Relaxed structures: Zn0.3125Mg0.6875Se0.3125Te0.6875/Zn0.3125Mg0.6875Te on MgS0.3125Te0.6875(001)

Each layer is strained to the substrate's lattice, and an alloy is one quasirandom cell.

A superlattice of the two layers (Mg32Se6Te42Zn16), relaxed in r2SCAN:
96
Lattice="8.7681 0 0 0 8.7681 0 0 0 37.9758" pbc="T T T"
Mg 4.431 4.358 0.625
Mg 8.719 4.351 0.648
Mg 4.543 0.047 0.728
Zn 8.647 0.044 0.745
Te 2.139 0.014 2.161
Te 2.2 4.383 2.237
Se 6.644 0.088 2.252
Te 6.568 4.307 2.363
Mg 6.589 6.737 3.744
Zn 6.601 2.064 3.799
Mg 2.195 2.172 3.865
Mg 2.202 6.606 3.87
Te 4.491 2.129 5.413
Te 8.685 2.135 5.423
Te 4.444 6.614 5.49
Te 8.728 6.611 5.464
Zn 4.424 0.016 6.985
Zn 8.753 8.764 6.96
Mg 4.54 4.345 7.123
Mg 8.627 4.368 7.084
Te 2.188 8.757 8.43
Te 6.603 0.038 8.501
Te 2.173 4.422 8.601
Se 6.611 4.335 8.675
Zn 6.661 2.216 10
Mg 2.045 2.142 10.127
Mg 6.589 6.51 10.097
Mg 2.172 6.654 10.244
Se 8.638 2.111 11.523
Te 4.476 2.176 11.477
Se 4.44 6.613 11.537
Se 8.701 6.666 11.585
Mg 8.706 4.37 12.848
Zn 8.627 0.026 12.945
Mg 4.424 4.489 12.972
Mg 4.557 8.689 13.058
Te 2.089 8.757 14.385
Se 6.69 0.063 14.526
Te 2.146 4.411 14.502
Te 6.61 4.334 14.633
Zn 6.634 2.072 16.039
Mg 6.65 6.734 16.04
Mg 2.161 2.158 16.076
Mg 2.128 6.626 16.144
Te 4.479 2.079 17.582
Te 8.692 2.166 17.715
Te 4.424 6.677 17.675
Te 8.726 6.587 17.843
Zn 4.422 0.028 19.246
Mg 4.436 4.35 19.176
Zn 8.737 0.033 19.291
Zn 8.703 4.339 19.26
Te 2.209 0.019 20.711
Te 2.139 4.365 20.717
Te 6.567 0.055 20.83
Te 6.618 4.314 20.878
Mg 2.192 2.191 22.406
Zn 6.589 2.169 22.422
Mg 2.183 6.577 22.379
Mg 6.581 6.58 22.473
Te 4.451 2.192 24.002
Te 8.711 2.181 24.011
Te 0.033 6.57 24.107
Te 4.347 6.57 24.098
Mg 0.009 0.025 25.733
Mg 4.366 0.031 25.735
Mg 0.011 4.344 25.741
Mg 4.37 4.348 25.742
Te 2.179 0.07 27.447
Te 6.575 4.388 27.394
Te 6.578 8.764 27.379
Te 2.189 4.298 27.463
Mg 6.586 2.185 29.042
Zn 2.17 2.173 29.059
Mg 2.176 6.577 29.059
Mg 6.589 6.584 29.059
Te 4.31 2.145 30.612
Te 0.065 2.202 30.67
Te 4.388 6.634 30.707
Te 8.761 6.563 30.764
Zn 0.006 0.03 32.2
Zn 4.378 0.039 32.204
Zn 0.014 4.352 32.244
Mg 4.367 4.359 32.27
Te 2.189 0.002 33.697
Te 6.58 0.081 33.704
Te 6.663 4.3 33.826
Te 2.104 4.395 33.852
Mg 2.168 2.14 35.43
Zn 6.611 2.149 35.364
Mg 6.603 6.613 35.355
Mg 2.143 6.642 35.458
Te 4.484 2.167 36.927
Te 8.674 2.085 37.03
Te 4.417 6.617 37.023
Te 8.708 6.686 37.139
